Relaxed surfaces of YMoN3 (Pna21)

Miller indices refer to the conventional cell with roughly a = 5.6 Å, b = 5.4 Å, c = 7.8 Å. A slab's termination, or an adsorbate's site, needn't be the most stable one. Unless it was free, the lattice is the bulk crystal's, which may come from another functional.

A (010) slab (8 Mo, 24 N and 8 Y atoms), relaxed in r2SCAN+rVV10:
40
Lattice="5.7164 0 0 0 7.8165 0 0 0 26.6776" pbc="T T F"
N 0.833 0.048 8.168
N 4.723 3.839 8.314
N 2.999 5.912 8.847
Y 0.306 2.199 9.232
Mo 2.301 7.672 9.15
Mo 3.237 3.902 9.276
Y 5.426 6.003 9.324
N 2.697 1.948 9.391
N 1.054 4.269 10.318
N 1.363 7.309 10.657
N 4.236 7.442 10.84
N 3.942 4.11 10.939
N 5.635 1.959 11.423
Y 2.591 5.791 11.837
Y 3.265 1.854 11.858
Mo 0.315 3.68 11.964
Mo 5.569 7.568 12.125
N 0.183 5.801 12.577
N 1.799 3.45 13.016
N 1.795 0.452 13.107
N 4.653 0.452 13.571
N 4.657 3.45 13.661
N 3.041 5.801 14.1
Mo 2.711 7.568 14.552
Mo 3.174 3.68 14.714
Y 0.407 1.854 14.82
Y 5.449 5.791 14.841
N 2.776 1.959 15.255
N 1.084 4.11 15.739
N 1.377 7.442 15.837
N 4.221 7.309 16.021
N 3.912 4.269 16.359
N 5.555 1.948 17.286
Y 3.164 2.199 17.446
Mo 0.379 3.902 17.401
Y 2.568 6.003 17.353
Mo 5.16 7.672 17.528
N 0.141 5.912 17.831
N 1.865 3.839 18.363
N 3.692 0.048 18.51

A (010) slab (8 Mo, 24 N and 8 Y atoms), relaxed in r2SCAN+rVV10 with the first 16 atoms held:
40
Lattice="5.7164 0 0 0 7.8165 0 0 0 25.5164" pbc="T T F"
N 2.997 5.865 10.901
Y 0.386 1.958 11.339
Mo 2.621 7.623 11.326
Mo 3.095 3.715 11.491
Y 5.33 5.866 11.479
N 2.72 1.957 11.916
N 1.071 4.29 12.468
N 1.176 7.427 12.462
N 3.929 4.29 13.048
N 4.035 7.427 13.054
N 5.578 1.957 13.6
Mo 0.237 3.715 14.025
Y 2.472 5.866 14.038
Y 3.245 1.958 14.178
Mo 5.479 7.623 14.191
N 0.138 5.865 14.616
N 3.806 3.981 7.844
N 3.766 7.729 7.807
N 0.189 1.998 8.216
Y 2.5 1.986 8.449
Mo 5.267 0.035 8.699
Mo 5.347 3.835 8.681
Y 2.452 5.757 8.781
N 0.143 5.856 8.754
N 1.772 0.291 9.779
N 1.882 3.645 9.815
N 4.669 0.27 10.393
N 4.715 3.635 10.43
N 1.811 0.27 15.124
N 1.857 3.635 15.086
N 4.631 0.291 15.738
N 4.74 3.645 15.702
Y 5.31 5.757 16.736
Mo 2.408 0.035 16.817
Mo 2.489 3.835 16.835
N 3.001 5.856 16.762
Y 5.358 1.986 17.067
N 3.048 1.998 17.301
N 0.947 3.981 17.673
N 0.907 7.729 17.71

A (100) slab (8 Mo, 24 N and 8 Y atoms), relaxed in r2SCAN+rVV10:
40
Lattice="5.3985 0 0 0 7.8165 0 0 0 27.2382" pbc="T T F"
N 0.418 1.042 8.186
N 3.913 3.542 8.397
N 3.535 7.293 8.463
Y 2.558 1.626 8.609
N 0.621 5.718 8.803
Mo 5.208 7.457 9.042
Mo 5.308 4.064 9.39
Y 2.699 5.451 9.582
N 1.461 3.175 9.933
N 1.979 0.387 10.529
N 4.703 7.595 11.03
N 4.474 4.271 11.053
Y 0.388 1.976 11.705
Mo 3.072 0.213 11.891
N 2.417 5.802 11.919
N 3.477 2.002 12.34
Mo 2.949 4.087 12.512
Y 0.212 5.826 12.546
N 1.331 3.494 13.241
N 1.315 0.457 13.298
N 4.014 4.365 13.94
N 4.031 7.402 13.998
Mo 0.25 0.179 14.726
Y 2.912 1.918 14.692
N 0.778 5.91 14.898
N 5.116 1.893 15.32
Mo 0.373 4.121 15.347
Y 3.087 5.884 15.533
N 1.775 0.363 16.185
N 2.004 3.687 16.208
N 4.679 4.295 16.71
N 4.16 7.083 17.305
Y 0 1.542 17.656
Mo 2.609 0.156 17.849
Mo 2.508 3.549 18.196
N 3.321 1.81 18.435
Y 5.257 5.534 18.629
N 0.836 3.385 18.775
N 1.214 7.45 18.841
N 3.118 4.95 19.052

A (111) slab (12 Mo, 36 N and 12 Y atoms), relaxed in r2SCAN+rVV10 with the first 24 atoms held:
60
Lattice="7.8626 0 0 3.7066 8.7466 0 0 0 25.3864" pbc="T T F"
Y 7.405 0.16 10.63
N 3.655 2.778 10.614
Y 3.377 0.114 10.721
N 9.042 4.267 11.158
N 7.464 6.68 11.551
N 1.354 1.394 11.651
Mo 5.789 5.916 11.793
Mo 9.607 5.862 11.901
N 6.132 2.086 11.99
N 3.575 5.612 11.961
N 9.94 8.006 12.421
Y 4.036 3.415 12.858
Y 7.871 3.369 12.949
N 3.839 0.707 13.02
N 5.312 7.675 13.081
Mo 5.669 0.808 13.256
N 6.059 4.924 13.33
Mo 1.624 0.754 13.364
N 9.144 5.61 13.682
N 2.101 2.838 14.005
N 7.811 1.016 14.121
Y 7.405 7.145 14.138
Y 3.377 7.1 14.229
N 5.335 2.506 14.665
N 4.003 7.666 7.282
N 10.628 7.802 7.351
N 7.328 7.082 8.142
N 5.15 3.581 8.314
Mo 5.528 7.844 8.365
Mo 9.132 7.739 8.453
N 1.802 3.938 8.581
N 1.97 0.87 8.808
N 5.347 0.613 9.413
Y 7.687 5.049 9.364
Y 3.637 4.995 9.519
N 7.537 2.443 9.632
Mo 1.514 2.584 9.686
Mo 5.43 2.618 9.714
N 9.75 6.644 9.759
N 5.014 7.239 10.021
N 5.827 4.522 10.621
Mo 1.97 4.163 15.227
N 3.686 5.051 15.189
N 9.23 8.182 15.292
N 7.754 3.856 15.408
Mo 5.872 4.175 15.365
N 2.426 0.469 15.457
N 6.522 6.29 16.098
Y 8.129 1.525 16.269
Y 4.135 1.975 16.61
Mo 6.083 7.956 16.778
N 2.03 3.38 16.942
N 5.389 3.962 17.163
N 4.308 7.865 17.219
Mo 9.266 8.156 17.157
Y 3.79 5.633 17.408
N 6.322 0.996 17.522
Y 7.899 4.929 17.451
N 9.56 6.354 17.775
N 7.502 8.657 17.829

A (111) slab (12 Mo, 36 N and 12 Y atoms), relaxed in r2SCAN+rVV10 with the first 24 atoms held:
60
Lattice="7.8626 0 0 3.7066 8.7466 0 0 0 25.3864" pbc="T T F"
Y 7.405 0.16 10.63
N 3.655 2.778 10.614
Y 3.377 0.114 10.721
N 9.042 4.267 11.158
N 7.464 6.68 11.551
N 1.354 1.394 11.651
Mo 5.789 5.916 11.793
Mo 9.607 5.862 11.901
N 6.132 2.086 11.99
N 3.575 5.612 11.961
N 9.94 8.006 12.421
Y 4.036 3.415 12.858
Y 7.871 3.369 12.949
N 3.839 0.707 13.02
N 5.312 7.675 13.081
Mo 5.669 0.808 13.256
N 6.059 4.924 13.33
Mo 1.624 0.754 13.364
N 9.144 5.61 13.682
N 2.101 2.838 14.005
N 7.811 1.016 14.121
Y 7.405 7.145 14.138
Y 3.377 7.1 14.229
N 5.335 2.506 14.665
N 10.564 7.777 7.244
N 3.943 7.715 7.366
N 7.328 7.094 8.15
N 5.147 3.588 8.316
Mo 9.118 7.732 8.446
Mo 5.505 7.862 8.364
N 1.803 3.946 8.582
N 1.967 0.885 8.807
N 5.359 0.612 9.396
Y 7.683 5.051 9.366
Y 3.639 5.007 9.518
N 7.535 2.449 9.632
Mo 1.511 2.592 9.686
Mo 5.425 2.619 9.712
N 9.758 6.654 9.747
N 5.018 7.252 10.038
N 5.826 4.523 10.622
Mo 1.97 4.16 15.228
N 3.683 5.055 15.188
N 9.229 8.18 15.291
N 7.756 3.858 15.405
Mo 5.875 4.171 15.362
N 2.428 0.469 15.457
N 6.522 6.288 16.097
Y 8.133 1.523 16.272
Y 4.136 1.978 16.618
Mo 6.084 7.954 16.778
N 2.029 3.376 16.946
N 5.388 3.963 17.163
N 4.309 7.866 17.216
Mo 9.267 8.155 17.157
Y 3.79 5.632 17.408
N 6.322 0.997 17.519
Y 7.9 4.926 17.451
N 9.56 6.355 17.777
N 7.504 8.655 17.83

A (001) slab (8 Mo, 24 N and 8 Y atoms), relaxed in r2SCAN+rVV10 with the first 14 atoms held:
40
Lattice="5.3985 0 0 0 5.7164 0 0 0 29.3575" pbc="T T F"
N 1.054 1.176 13.12
N 1.646 4.035 13.12
Mo 5.316 2.621 13.317
Mo 2.782 5.479 13.317
N 3.759 1.787 13.891
N 4.339 4.646 13.891
Y 5.328 0.386 15.467
N 0.508 2.72 15.466
Y 2.769 3.245 15.467
N 2.191 5.578 15.466
N 3.753 1.682 17.028
N 4.345 4.54 17.028
Mo 2.616 0.237 17.225
Mo 0.083 3.095 17.225
N 0.416 2.711 7.625
N 2.283 5.57 7.625
Y 0.104 0.455 7.937
Y 2.595 3.313 7.937
N 3.767 1.78 9.264
N 4.331 4.638 9.264
Mo 2.72 0.262 9.424
Mo 5.377 3.12 9.424
N 1.053 1.01 9.922
N 1.647 3.868 9.922
N 3.203 0.155 11.529
N 4.894 3.013 11.529
Y 2.628 2.475 11.593
Y 0.072 5.333 11.593
N 1.058 1.067 17.763
N 1.641 3.925 17.763
N 3.22 0.086 19.313
N 4.878 2.944 19.313
Y 2.598 2.517 19.435
Y 0.101 5.375 19.435
N 1.179 1.327 20.956
N 1.52 4.185 20.956
Mo 5.251 2.642 21.087
Mo 2.846 5.5 21.087
N 3.821 1.653 21.567
N 4.277 4.511 21.567
